Relaxed surfaces of Zn2NH2F3 (Pmn21)

Miller indices refer to the conventional cell with roughly a = 4.2 Å, b = 6.0 Å, c = 7.5 Å. A slab's termination, or an adsorbate's site, needn't be the most stable one. Unless it was free, the lattice is the bulk crystal's, which may come from another functional.

A (101) slab (18 F, 12 H, 6 N and 12 Zn atoms), relaxed in r2SCAN with the first 16 atoms held:
48
Lattice="5.9818 0 0 0 8.4462 0 0 0 23.7989" pbc="T T F"
F 1.246 2.165 10.564
F 4.736 6.388 10.564
F 4.013 3.729 11.438
F 1.969 7.952 11.438
Zn 2.059 3.761 11.455
Zn 3.923 7.984 11.455
H 4.627 1.863 11.837
H 1.355 6.086 11.837
Zn 0.867 0.903 12.217
Zn 5.114 5.126 12.217
N 4.918 0.985 12.263
N 1.063 5.208 12.263
F 2.005 2.35 13.025
F 3.977 6.574 13.025
H 4.627 1.083 13.234
H 1.355 5.306 13.234
F 4.608 0.109 7.028
F 1.374 4.332 7.028
F 2.04 1.625 7.822
F 3.942 5.848 7.822
Zn 3.952 1.572 8.03
H 4.667 3.936 7.986
Zn 2.029 5.795 8.03
H 1.315 8.159 7.986
Zn 0.894 3.014 8.466
N 4.942 3.132 8.549
Zn 5.088 7.237 8.466
N 1.04 7.355 8.549
F 3.999 0.191 9.528
H 4.647 3.378 9.493
F 1.983 4.415 9.528
H 1.335 7.602 9.493
F 1.231 0.127 14.097
F 4.751 4.35 14.097
Zn 2.119 1.691 15.034
Zn 3.863 5.914 15.034
F 4.073 1.677 15.188
F 1.909 5.9 15.188
Zn 5.168 3.21 15.665
Zn 0.814 7.433 15.665
H 1.497 3.931 15.902
H 4.485 8.155 15.902
N 1.063 3.016 16.022
N 4.919 7.239 16.022
F 2.031 0.2 16.505
F 3.951 4.423 16.505
H 1.219 2.779 16.998
H 4.763 7.002 16.998

A (100) slab (18 F, 12 H, 6 N and 12 Zn atoms), relaxed in r2SCAN:
48
Lattice="5.9818 0 0 0 7.3751 0 0 0 25.832" pbc="T T F"
H 1.106 0.89 6.342
N 1.05 0.808 7.352
F 4.01 6.697 7.632
H 1.524 1.641 7.704
F 3.901 2.228 7.844
F 1.466 4.869 7.848
Zn 5.195 0.826 7.939
Zn 2.101 6.661 7.952
H 4.703 5.011 8.822
N 4.942 4.555 9.701
F 1.96 2.86 9.82
Zn 3.915 2.899 9.768
Zn 0.909 4.496 9.771
F 4.974 1.105 9.888
F 1.925 6.343 9.9
H 4.608 5.195 10.42
H 1.378 1.508 11.218
F 3.955 2.43 11.84
F 1.311 4.81 11.841
F 4.027 6.612 11.835
Zn 5.151 0.815 11.966
N 1.09 0.944 12.017
Zn 2.077 6.663 11.967
H 1.373 1.49 12.827
H 4.608 5.178 13.005
N 4.892 4.632 13.815
Zn 3.905 2.975 13.865
Zn 0.831 4.502 13.866
F 4.671 1.122 13.991
F 1.955 2.925 13.997
F 2.027 6.118 13.992
H 4.604 5.196 14.614
H 1.374 1.507 15.412
F 4.057 2.655 15.932
F 1.007 4.793 15.944
F 4.022 6.547 16.012
Zn 5.073 0.809 16.061
N 1.039 0.867 16.131
Zn 2.067 6.586 16.064
H 1.279 1.323 17.01
Zn 3.881 2.973 17.88
Zn 0.786 4.513 17.893
F 4.516 1.181 17.984
F 2.081 5.915 17.988
H 4.457 5.329 18.128
F 1.972 3.009 18.2
N 4.931 4.496 18.48
H 4.876 4.578 19.49
